Relaxed surfaces of MnFe6Ge6 (P6/mmm)

Miller indices refer to the conventional cell with roughly a = 5.0 Å, c = 8.0 Å. A slab's termination, or an adsorbate's site, needn't be the most stable one. Unless it was free, the lattice is the bulk crystal's, which may come from another functional.

A (10-11) slab (18 Fe, 18 Ge and 3 Mn atoms, net moment 54.6 μB), relaxed in r2SCAN:
39
Lattice="5.0125 0 0 2.5062 9.2081 0 0 0 24.5271" pbc="T T F"
Ge 2.506 7.756 7.081
Ge 5.012 5.043 7.181
Fe 2.506 5.304 7.435
Fe 1.281 0.587 7.553
Fe 3.732 0.587 7.553
Ge 2.506 2.867 7.568
Mn 5.012 7.38 8.546
Ge 5.012 2.282 8.843
Fe 1.266 4.353 9.359
Fe 3.747 4.353 9.359
Fe 2.506 8.938 9.434
Ge 2.506 6.499 9.658
Ge 2.506 0.42 9.812
Ge 2.506 2.722 10.92
Ge 5.012 5.789 10.977
Fe 5.012 3.337 11.271
Fe 3.757 7.892 11.343
Fe 6.268 7.892 11.343
Ge 5.012 0.867 11.603
Mn 2.506 5.115 12.264
Ge 2.506 0.155 12.925
Fe 1.255 2.338 13.184
Fe 3.757 2.338 13.184
Fe 5.012 6.894 13.256
Ge 5.012 4.441 13.55
Ge 2.506 7.509 13.607
Ge 5.012 0.602 14.715
Ge 2.506 3.731 14.869
Fe 2.506 1.293 15.093
Fe 3.747 5.878 15.168
Fe 6.278 5.878 15.168
Ge 5.012 7.948 15.684
Mn 5.012 2.851 15.981
Fe 1.225 0.435 16.974
Fe 3.787 0.435 16.974
Ge 2.506 7.363 16.959
Fe 2.506 4.927 17.092
Ge 5.012 5.188 17.346
Ge 2.506 2.474 17.446

A (0001) slab (12 Fe, 12 Ge and 2 Mn atoms, net moment 35.3 μB), relaxed in r2SCAN with the first 10 atoms held:
26
Lattice="5.0125 0 0 -2.5062 4.3409 0 0 0 29.2086" pbc="T T F"
Fe 2.506 0 13.217
Fe -1.253 2.17 13.217
Fe 1.253 2.17 13.217
Ge 0 0 13.948
Ge 2.506 1.447 15.261
Ge 0 2.894 15.261
Ge 0 0 16.573
Fe 2.506 0 17.304
Fe -1.253 2.17 17.304
Fe 1.253 2.17 17.304
Ge 2.506 1.447 6.981
Ge 0 2.894 6.981
Ge 0 0 8.639
Fe 2.506 0 9.13
Fe -1.253 2.17 9.13
Fe 1.253 2.17 9.13
Ge 2.506 1.447 11.186
Ge 0 2.894 11.186
Mn 0 0 11.326
Mn 0 0 19.262
Ge 2.506 1.447 19.339
Ge 0 2.894 19.339
Fe 2.506 0 21.354
Fe -1.253 2.17 21.354
Fe 1.253 2.17 21.354
Ge 0 0 21.984

A (11-22) slab (30 Fe, 30 Ge and 5 Mn atoms, net moment 90.6 μB), relaxed in r2SCAN:
65
Lattice="8.6819 0 0 0 9.5431 0 0 0 25.697" pbc="T T F"
Ge 0 4.586 7.323
Ge 2.382 7.112 8.066
Ge 6.3 7.112 8.066
Ge 1.413 2.306 8.361
Ge 7.268 2.306 8.361
Fe 2.112 4.662 8.61
Fe 6.569 4.662 8.61
Fe 4.341 5.988 8.582
Fe 1.988 9.376 8.646
Fe 6.694 9.376 8.646
Mn 0 6.831 9.048
Ge 4.341 3.7 9.321
Fe 4.341 8.387 9.432
Fe 0 3.911 9.798
Ge 0 9.25 10.111
Ge 2.989 0.843 10.571
Ge 5.692 0.843 10.571
Fe 2.176 3.208 10.676
Fe 6.506 3.208 10.676
Fe 2.169 7.965 10.668
Fe 6.513 7.965 10.668
Ge 1.516 5.602 10.803
Ge 7.166 5.602 10.803
Mn 4.341 5.675 11.058
Ge 0 1.943 11.364
Fe 4.341 2.577 11.749
Fe 0 7.301 11.832
Ge 4.341 7.972 12.169
Fe 2.191 1.874 12.789
Fe 6.491 1.874 12.789
Mn 0 4.278 12.849
Ge 2.855 4.278 12.849
Ge 5.827 4.278 12.849
Ge 1.465 9.049 12.849
Ge 7.217 9.049 12.849
Fe 2.191 6.681 12.908
Fe 6.491 6.681 12.908
Ge 4.341 0.583 13.528
Fe 0 1.254 13.865
Fe 4.341 5.978 13.948
Ge 0 6.612 14.333
Mn 4.341 2.88 14.639
Ge 1.516 2.953 14.894
Ge 7.166 2.953 14.894
Fe 2.169 0.59 15.029
Fe 6.513 0.59 15.029
Fe 2.176 5.347 15.021
Fe 6.506 5.347 15.021
Ge 2.989 7.712 15.126
Ge 5.692 7.712 15.126
Ge 0 8.848 15.586
Fe 0 4.644 15.899
Fe 4.341 0.168 16.265
Ge 4.341 4.855 16.376
Mn 0 1.724 16.649
Fe 4.341 2.567 17.115
Fe 2.112 3.893 17.087
Fe 6.569 3.893 17.087
Fe 1.988 8.722 17.051
Fe 6.694 8.722 17.051
Ge 1.413 6.249 17.336
Ge 7.268 6.249 17.336
Ge 2.382 1.443 17.631
Ge 6.3 1.443 17.631
Ge 0 3.969 18.374

A (10-10) slab (18 Fe, 18 Ge and 3 Mn atoms, net moment 53.1 μB), relaxed in r2SCAN with the first 13 atoms held:
39
Lattice="5.0125 0 0 0 8.1207 0 0 0 25.8558" pbc="T T F"
Mn 2.506 0 11.481
Fe 0 2.017 11.481
Ge 2.506 2.748 11.481
Ge 2.506 5.373 11.481
Fe 0 6.104 11.481
Ge 0 0 12.928
Ge 0 4.06 12.928
Fe 1.253 2.017 13.651
Fe 3.759 2.017 13.651
Fe 1.253 6.104 13.651
Fe 3.759 6.104 13.651
Ge 2.506 0 14.375
Ge 2.506 4.06 14.375
Ge 0 2.642 7.017
Ge 0 5.479 7.017
Fe 2.506 2.044 7.21
Fe 2.506 6.077 7.21
Mn 0 0 7.475
Ge 2.506 0 8.481
Ge 2.506 4.06 8.475
Fe 1.254 2.005 9.323
Fe 3.759 2.005 9.323
Fe 1.254 6.115 9.323
Fe 3.759 6.115 9.323
Ge 0 4.06 9.897
Ge 0 0 10.112
Mn 0 0 15.838
Fe 2.506 2.026 15.821
Ge 0 2.78 15.801
Ge 0 5.341 15.801
Fe 2.506 6.095 15.821
Ge 2.506 0 17.498
Ge 2.506 4.06 17.689
Fe 1.206 2.019 17.899
Fe 3.807 2.019 17.899
Fe 1.206 6.101 17.899
Fe 3.807 6.101 17.899
Ge 0 0 18.655
Ge 0 4.06 18.753

A (0001) slab (24 Fe, 24 Ge and 4 Mn atoms, net moment 70.2 μB), relaxed in r2SCAN:
52
Lattice="5.0125 0 0 0 8.6819 0 0 0 30.5214" pbc="T T F"
Ge 0 5.796 7.055
Ge 2.506 7.227 7.055
Ge 0 0.073 8.586
Ge 2.506 4.268 8.586
Fe 0 4.342 9.109
Fe 2.506 8.68 9.109
Fe 1.253 2.17 9.192
Fe 3.759 2.17 9.192
Fe 1.253 6.511 9.171
Fe 3.759 6.511 9.171
Ge 2.506 1.438 11.182
Ge 0 2.902 11.182
Ge 0 5.774 11.184
Ge 2.506 7.249 11.184
Mn 2.506 4.374 11.317
Mn 0 8.648 11.317
Fe 2.506 0.001 13.214
Fe 1.253 2.17 13.221
Fe 3.759 2.17 13.221
Fe 0 4.34 13.214
Fe 1.253 6.511 13.212
Fe 3.759 6.511 13.212
Ge 0 0.003 13.963
Ge 2.506 4.338 13.963
Ge 2.506 1.451 15.265
Ge 0 2.889 15.265
Ge 0 5.792 15.256
Ge 2.506 7.23 15.256
Ge 2.506 4.344 16.558
Ge 0 8.679 16.558
Fe 2.506 -0.001 17.308
Fe 1.253 2.17 17.309
Fe 3.759 2.17 17.309
Fe 0 4.342 17.308
Fe 1.253 6.511 17.3
Fe 3.759 6.511 17.3
Mn 0 0.033 19.205
Mn 2.506 4.307 19.205
Ge 2.506 1.433 19.337
Ge 0 2.908 19.337
Ge 0 5.779 19.339
Ge 2.506 7.243 19.339
Fe 1.253 6.511 21.329
Fe 3.759 6.511 21.329
Fe 2.506 0.001 21.413
Fe 1.253 2.17 21.351
Fe 3.759 2.17 21.351
Fe 0 4.339 21.413
Ge 2.506 4.414 21.935
Ge 0 8.609 21.935
Ge 2.506 1.455 23.467
Ge 0 2.886 23.467

A (11-22) slab (30 Fe, 30 Ge and 5 Mn atoms, net moment 90.9 μB), relaxed in r2SCAN:
65
Lattice="8.6819 0 0 0 9.5431 0 0 0 24.9296" pbc="T T F"
Ge 0 9.177 7.699
Ge 1.969 5.742 7.76
Ge 6.713 5.742 7.76
Fe 0 4.488 8.002
Ge 2.941 0.941 8.056
Ge 5.741 0.941 8.056
Fe 2.185 8.086 8.24
Fe 6.497 8.086 8.24
Fe 2.224 3.281 8.284
Fe 6.457 3.281 8.284
Mn 4.341 5.594 8.646
Ge 0 2.073 8.707
Fe 0 6.91 8.996
Fe 4.341 2.577 9.356
Ge 4.341 8.014 9.601
Fe 2.162 1.911 10.338
Fe 6.52 1.911 10.338
Fe 2.176 6.669 10.292
Fe 6.506 6.669 10.292
Ge 1.392 9.065 10.275
Ge 7.29 9.065 10.275
Ge 2.863 4.287 10.381
Ge 5.819 4.287 10.381
Mn 0 4.22 10.517
Ge 4.341 0.632 10.976
Fe 0 1.247 11.389
Fe 4.341 6.003 11.425
Ge 0 6.615 11.735
Fe 2.164 0.567 12.457
Fe 6.518 0.567 12.457
Ge 1.476 2.961 12.465
Mn 4.341 2.961 12.465
Ge 7.206 2.961 12.465
Fe 2.164 5.355 12.472
Fe 6.518 5.355 12.472
Ge 2.891 7.733 12.465
Ge 5.791 7.733 12.465
Ge 0 8.85 13.195
Fe 0 4.675 13.541
Fe 4.341 9.462 13.505
Ge 4.341 5.29 13.953
Mn 0 1.702 14.413
Ge 2.863 1.635 14.549
Ge 5.819 1.635 14.549
Fe 2.162 4.011 14.591
Fe 6.52 4.011 14.591
Fe 2.176 8.796 14.637
Fe 6.506 8.796 14.637
Ge 1.392 6.4 14.654
Ge 7.29 6.4 14.654
Ge 4.341 7.451 15.329
Fe 4.341 3.345 15.573
Fe 0 8.555 15.933
Ge 0 3.849 16.223
Mn 4.341 0.329 16.284
Fe 2.224 2.641 16.646
Fe 6.457 2.641 16.646
Fe 2.185 7.38 16.69
Fe 6.497 7.38 16.69
Fe 0 1.434 16.928
Ge 2.941 4.981 16.874
Ge 5.741 4.981 16.874
Ge 1.969 0.18 17.17
Ge 6.713 0.18 17.17
Ge 0 6.289 17.23

A (11-20) slab (30 Fe, 30 Ge and 5 Mn atoms, net moment 89.9 μB), relaxed in r2SCAN with the first 17 atoms held:
65
Lattice="8.1207 0 0 0 8.6819 0 0 0 26.8112" pbc="T T F"
Fe 2.017 2.17 12.152
Fe 6.104 2.17 12.152
Fe 2.017 6.511 12.152
Fe 6.104 6.511 12.152
Fe 2.017 0 13.406
Fe 6.104 0 13.406
Ge 0 1.447 13.406
Ge 4.06 1.447 13.406
Mn 0 4.341 13.406
Ge 2.748 4.341 13.406
Ge 5.373 4.341 13.406
Ge 0 7.235 13.406
Ge 4.06 7.235 13.406
Fe 2.017 2.17 14.659
Fe 6.104 2.17 14.659
Fe 2.017 6.511 14.659
Fe 6.104 6.511 14.659
Fe 2.031 2.299 7.333
Fe 6.09 6.383 7.333
Ge 4.099 1.377 8.138
Ge 4.022 7.305 8.138
Ge 8.039 1.591 8.155
Ge 0.081 7.091 8.155
Ge 5.416 4.312 8.391
Ge 2.705 4.37 8.391
Fe 1.932 0.023 8.467
Fe 6.188 8.659 8.467
Mn 0 4.341 8.702
Fe 6.093 2.198 9.561
Fe 2.027 6.484 9.561
Fe 2.005 2.134 9.696
Fe 6.116 6.548 9.696
Mn 0 0 10.546
Ge 4.065 2.901 10.793
Ge 4.056 5.781 10.793
Ge 5.365 0.018 10.886
Ge 8.106 2.831 10.902
Fe 2 4.338 10.918
Fe 6.121 4.344 10.918
Ge 0.015 5.851 10.902
Ge 2.756 8.664 10.886
Ge 5.365 0.018 15.925
Ge 8.106 2.831 15.909
Fe 2 4.338 15.893
Fe 6.121 4.344 15.893
Ge 0.015 5.851 15.909
Ge 2.756 8.664 15.925
Ge 4.065 2.901 16.018
Ge 4.056 5.781 16.018
Mn 0 0 16.265
Fe 2.005 2.134 17.115
Fe 6.116 6.548 17.115
Fe 6.093 2.198 17.25
Fe 2.027 6.484 17.25
Mn 0 4.341 18.109
Fe 1.932 0.023 18.344
Fe 6.188 8.659 18.344
Ge 5.416 4.312 18.42
Ge 2.705 4.37 18.42
Ge 4.099 1.377 18.673
Ge 8.039 1.591 18.656
Ge 0.081 7.091 18.656
Ge 4.022 7.305 18.673
Fe 2.031 2.299 19.478
Fe 6.09 6.383 19.478

A (20-21) slab (30 Fe, 30 Ge and 5 Mn atoms, net moment 90.6 μB), relaxed in r2SCAN with the first 23 atoms held:
65
Lattice="5.0125 0 0 2.5062 16.8115 0 0 0 25.1243" pbc="T T F"
Ge 5.012 11.021 10.635
Mn 2.506 6.724 10.984
Ge 5.012 2.428 11.334
Fe 1.253 0.267 11.505
Fe 3.759 0.267 11.505
Fe 5.012 8.673 11.505
Ge 2.506 9.379 11.694
Ge 5.012 14.943 11.683
Ge 5.012 6.351 12.382
Ge 2.506 11.915 12.372
Fe 1.253 4.215 12.56
Fe 3.759 4.215 12.56
Fe 5.012 12.621 12.56
Ge 2.506 2.055 12.732
Mn 2.506 14.57 13.081
Ge 5.012 10.273 13.431
Fe 1.253 8.113 13.602
Fe 3.759 8.113 13.602
Fe 5.012 16.518 13.602
Ge 5.012 0.413 13.791
Ge 2.506 5.977 13.78
Ge 5.012 2.949 14.469
Ge 5.012 14.196 14.479
Ge 2.506 3.438 7.113
Fe 1.286 1.221 7.417
Fe 3.726 1.221 7.417
Ge 2.506 15.957 7.418
Ge 5.012 3.207 8.195
Ge 2.506 7.44 8.232
Ge 5.012 13.352 8.22
Fe 1.297 5.272 8.423
Fe 3.716 5.272 8.423
Fe 2.506 13.684 8.373
Mn 5.012 15.953 8.953
Ge 2.506 11.392 9.087
Ge 5.012 7.15 9.318
Fe 5.012 0.859 9.443
Fe 3.726 9.225 9.495
Fe 6.299 9.225 9.495
Ge 2.506 1.622 9.646
Ge 2.506 15.341 10.225
Ge 2.506 4.066 10.299
Fe 5.012 4.778 10.443
Fe 3.745 13.189 10.477
Fe 6.28 13.189 10.477
Fe 2.506 3.636 14.636
Fe 3.758 12.054 14.66
Fe 6.267 12.054 14.66
Ge 2.506 9.846 14.946
Mn 5.012 5.518 15.194
Fe 2.506 7.529 15.663
Fe 3.751 15.975 15.69
Fe 6.274 15.975 15.69
Ge 2.506 1.291 15.752
Ge 5.012 8.184 15.91
Ge 2.506 13.805 16.042
Fe 1.233 3.245 16.67
Fe 3.78 3.245 16.67
Ge 2.506 5.324 16.658
Ge 5.012 10.771 16.696
Fe 2.506 11.484 16.684
Mn 5.012 13.319 16.925
Ge 5.012 1.042 17.097
Fe 2.506 15.577 17.764
Ge 5.012 15.654 18.029

A (20-21) slab (30 Fe, 30 Ge and 5 Mn atoms, net moment 89.6 μB), relaxed in r2SCAN:
65
Lattice="5.0125 0 0 2.5062 16.8115 0 0 0 24.0863" pbc="T T F"
Ge 5.012 5.712 7.045
Ge 5.012 16.362 7.236
Fe 2.506 5.815 7.332
Ge 2.506 12.133 7.412
Fe 3.753 14.221 7.44
Fe 6.271 14.221 7.439
Ge 2.505 3.543 7.971
Mn 5.012 7.924 8.284
Fe 1.301 1.366 8.435
Fe 3.71 1.366 8.435
Fe 2.506 9.884 8.429
Ge 2.506 16.125 8.351
Ge 5.012 10.436 8.517
Ge 2.506 7.55 9.078
Ge 5.012 12.951 9.192
Ge 5.012 3.26 9.286
Fe 1.259 5.383 9.406
Fe 3.753 5.383 9.406
Fe 2.506 13.76 9.461
Mn 5.012 15.703 9.98
Ge 2.506 11.402 10.298
Fe 5.012 0.855 10.448
Fe 3.75 9.227 10.514
Fe 6.275 9.227 10.514
Ge 2.506 1.568 10.669
Ge 5.013 7.086 10.734
Ge 2.506 4.085 11.268
Ge 2.506 15.332 11.316
Fe 5.012 4.748 11.471
Fe 3.766 13.175 11.538
Fe 6.259 13.175 11.538
Ge 5.012 11.008 11.714
Mn 2.506 6.724 12.043
Ge 5.012 2.441 12.373
Fe 1.246 0.274 12.548
Fe 3.766 0.274 12.548
Fe 5.013 8.701 12.615
Ge 2.506 9.364 12.818
Ge 5.013 14.929 12.77
Ge 5.012 6.363 13.353
Ge 2.506 11.881 13.418
Fe 1.262 4.222 13.573
Fe 3.75 4.222 13.573
Fe 5.013 12.594 13.638
Ge 2.506 2.047 13.788
Mn 2.506 14.557 14.106
Fe 5.013 16.5 14.625
Fe 1.259 8.066 14.68
Fe 3.754 8.066 14.68
Ge 5.013 10.189 14.8
Ge 5.013 0.498 14.895
Ge 2.507 5.898 15.008
Ge 5.013 3.013 15.569
Fe 2.507 3.564 15.657
Fe 3.711 12.082 15.651
Fe 6.315 12.083 15.651
Ge 5.012 14.136 15.735
Mn 5.013 5.525 15.802
Ge 2.507 9.906 16.116
Fe 3.765 16.039 16.647
Fe 6.26 16.039 16.647
Ge 2.506 1.316 16.674
Fe 2.507 7.633 16.755
Ge 2.507 13.898 16.85
Ge 5.013 7.737 17.041

A (10-13) slab (30 Fe, 30 Ge and 5 Mn atoms, net moment 89.6 μB), relaxed in r2SCAN:
65
Lattice="5.0125 0 0 2.5062 15.3473 0 0 0 28.1305" pbc="T T F"
Ge 5.012 2.688 7.397
Fe 2.506 3.1 7.8
Ge 2.506 5.419 8.576
Fe 1.267 1.402 9.035
Fe 3.745 1.402 9.035
Ge 2.506 12.561 9.036
Mn 5.012 4.381 9.55
Ge 5.012 14.684 9.564
Ge 5.012 11.374 9.707
Fe 1.202 6.947 9.958
Fe 3.81 6.947 9.958
Fe 2.506 14.859 10.046
Ge 2.506 3.105 10.286
Ge 5.012 8.967 11.041
Ge 5.012 1.805 11.081
Fe 2.506 5.331 11.227
Fe 3.777 13.088 11.212
Fe 6.248 13.088 11.212
Ge 5.012 5.678 11.833
Mn 2.506 0.697 11.936
Ge 2.506 7.813 11.887
Ge 2.506 11.026 11.894
Fe 5.012 11.203 12.276
Fe 1.251 3.467 12.409
Fe 3.761 3.467 12.409
Ge 2.506 14.729 12.61
Fe 3.771 9.356 13.374
Fe 6.254 9.356 13.374
Ge 5.012 13.51 13.351
Fe 5.012 1.651 13.582
Ge 2.506 5.228 13.658
Ge 5.012 7.149 13.907
Mn 2.506 12.277 14.065
Ge 2.506 2.058 14.223
Ge 5.012 3.979 14.472
Fe 2.506 7.556 14.548
Ge 5.012 11.045 14.779
Fe 3.771 15.199 14.756
Fe 6.254 15.199 14.756
Ge 2.506 9.825 15.52
Fe 1.255 5.74 15.722
Fe 3.758 5.74 15.722
Fe 5.012 13.352 15.855
Ge 5.012 1.395 16.243
Mn 5.012 8.51 16.194
Ge 2.506 13.529 16.237
Ge 2.506 3.53 16.297
Fe 5.012 3.876 16.903
Fe 3.777 11.467 16.919
Fe 6.248 11.467 16.919
Ge 2.506 7.402 17.049
Ge 2.506 0.24 17.089
Ge 5.012 6.102 17.845
Fe 2.506 9.695 18.084
Fe 1.304 2.26 18.172
Fe 3.708 2.26 18.172
Ge 5.012 13.18 18.423
Mn 2.506 4.826 18.58
Ge 5.012 9.871 18.566
Fe 3.773 7.805 19.095
Fe 6.252 7.805 19.095
Ge 2.506 11.993 19.095
Ge 5.012 3.788 19.555
Fe 5.012 6.107 20.33
Ge 2.506 6.519 20.734

A (10-12) slab (24 Fe, 24 Ge and 4 Mn atoms, net moment 72.5 μB), relaxed in r2SCAN with the first 18 atoms held:
52
Lattice="5.0125 0 0 0 11.8878 0 0 0 27.1891" pbc="T T F"
Mn 2.506 2.377 12.112
Fe 1.253 5.34 12.102
Fe 3.759 5.34 12.102
Fe 1.253 11.302 12.121
Fe 3.759 11.302 12.121
Ge 0 1.32 13.1
Ge 2.506 7.264 13.1
Ge 0 9.218 13.071
Fe 0 3.755 13.585
Fe 2.506 9.717 13.604
Ge 2.506 0.264 14.089
Ge 2.506 4.254 14.118
Ge 0 6.207 14.089
Fe 1.253 2.17 15.068
Fe 3.759 2.17 15.068
Fe 1.253 8.132 15.087
Fe 3.759 8.132 15.087
Mn 0 11.095 15.077
Ge 2.506 1.65 7.131
Ge 0 3.877 7.322
Fe 2.506 4.095 7.661
Ge 0 0.67 8.029
Ge 2.506 6.55 8.046
Fe 1.227 8.327 9.141
Fe 3.785 8.327 9.141
Fe 1.256 2.592 9.181
Fe 3.756 2.592 9.181
Mn 0 5.69 9.331
Ge 0 10.471 9.849
Ge 2.506 4.549 10.096
Ge 2.506 0.634 10.182
Fe 0 0.968 10.622
Fe 2.506 6.938 10.659
Ge 2.506 9.522 10.906
Ge 0 3.431 11.133
Ge 0 7.454 11.223
Ge 2.506 6.037 15.969
Ge 2.506 10.062 16.044
Ge 0 3.977 16.242
Fe 0 6.516 16.523
Fe 2.506 0.663 16.64
Ge 0 0.931 17.11
Ge 0 8.913 17.063
Ge 2.506 3.013 17.25
Mn 2.506 7.771 17.949
Fe 1.291 5.133 18.038
Fe 3.722 5.133 18.038
Fe 1.238 10.848 17.955
Fe 3.774 10.848 17.955
Ge 0 6.909 19.127
Fe 0 9.337 19.454
Ge 2.506 9.821 19.774

A (11-21) slab (30 Fe, 30 Ge and 5 Mn atoms, net moment 89.8 μB), relaxed in r2SCAN with the first 23 atoms held:
65
Lattice="8.6819 0 0 4.3409 8.4986 0 0 0 26.4616" pbc="T T F"
Ge 8.682 1.147 11.155
Ge 2.894 2.402 11.542
Ge 5.788 2.402 11.542
Ge 8.682 3.656 11.93
Fe 2.17 0.08 12.137
Fe 6.511 0.08 12.137
Fe 4.341 4.354 12.145
Ge 5.788 6.281 12.74
Mn 8.682 6.281 12.74
Ge 11.576 6.281 12.74
Fe 2.17 3.984 13.342
Fe 6.511 3.984 13.342
Fe 4.341 8.209 13.335
Ge 4.341 0.408 13.55
Ge 1.447 1.663 13.937
Ge 7.235 1.663 13.937
Ge 4.341 2.917 14.324
Fe 8.682 3.615 14.54
Fe 6.511 7.839 14.532
Fe 10.852 7.839 14.532
Mn 4.341 5.542 15.135
Ge 7.235 5.542 15.135
Ge 10.129 5.542 15.135
Ge 8.656 5.294 7.294
Fe 2.402 1.519 7.516
Ge 6.253 7.734 7.472
Ge 11.109 7.89 7.746
Fe 4.327 6.587 8.061
Mn 8.655 7.856 8.413
Fe 8.727 0.802 8.508
Fe 6.586 5.478 8.565
Fe 10.776 5.502 8.552
Ge 4.399 1.938 8.8
Ge 7.276 3.149 8.912
Ge 9.991 3.176 8.857
Ge 4.346 4.509 9.412
Fe 6.481 0.901 9.699
Fe 2.168 0.795 9.761
Fe 8.689 5.117 9.875
Ge 7.17 7.01 10.392
Ge 10.189 7.041 10.378
Mn 4.328 7.084 10.534
Fe 6.511 4.69 10.945
Fe 10.864 4.684 10.926
Fe 4.346 0.452 10.973
Fe 2.162 3.239 15.735
Fe 6.516 3.253 15.743
Fe 8.69 7.449 15.695
Ge 4.335 8.164 15.958
Ge 2.955 0.879 16.494
Ge 5.715 0.878 16.452
Ge 8.674 2.125 16.752
Fe 4.327 2.911 16.931
Fe 6.498 7.075 16.875
Fe 10.853 7.052 16.961
Mn 8.603 4.679 17.217
Ge 2.842 4.802 17.742
Ge 5.769 4.72 17.834
Fe 2.079 2.536 18.04
Fe 6.58 2.481 18.033
Fe 4.374 6.797 18.099
Ge 8.818 7.028 18.297
Ge 7.281 0.209 18.679
Ge 1.528 0.223 18.848
Fe 6.684 6.508 19.171
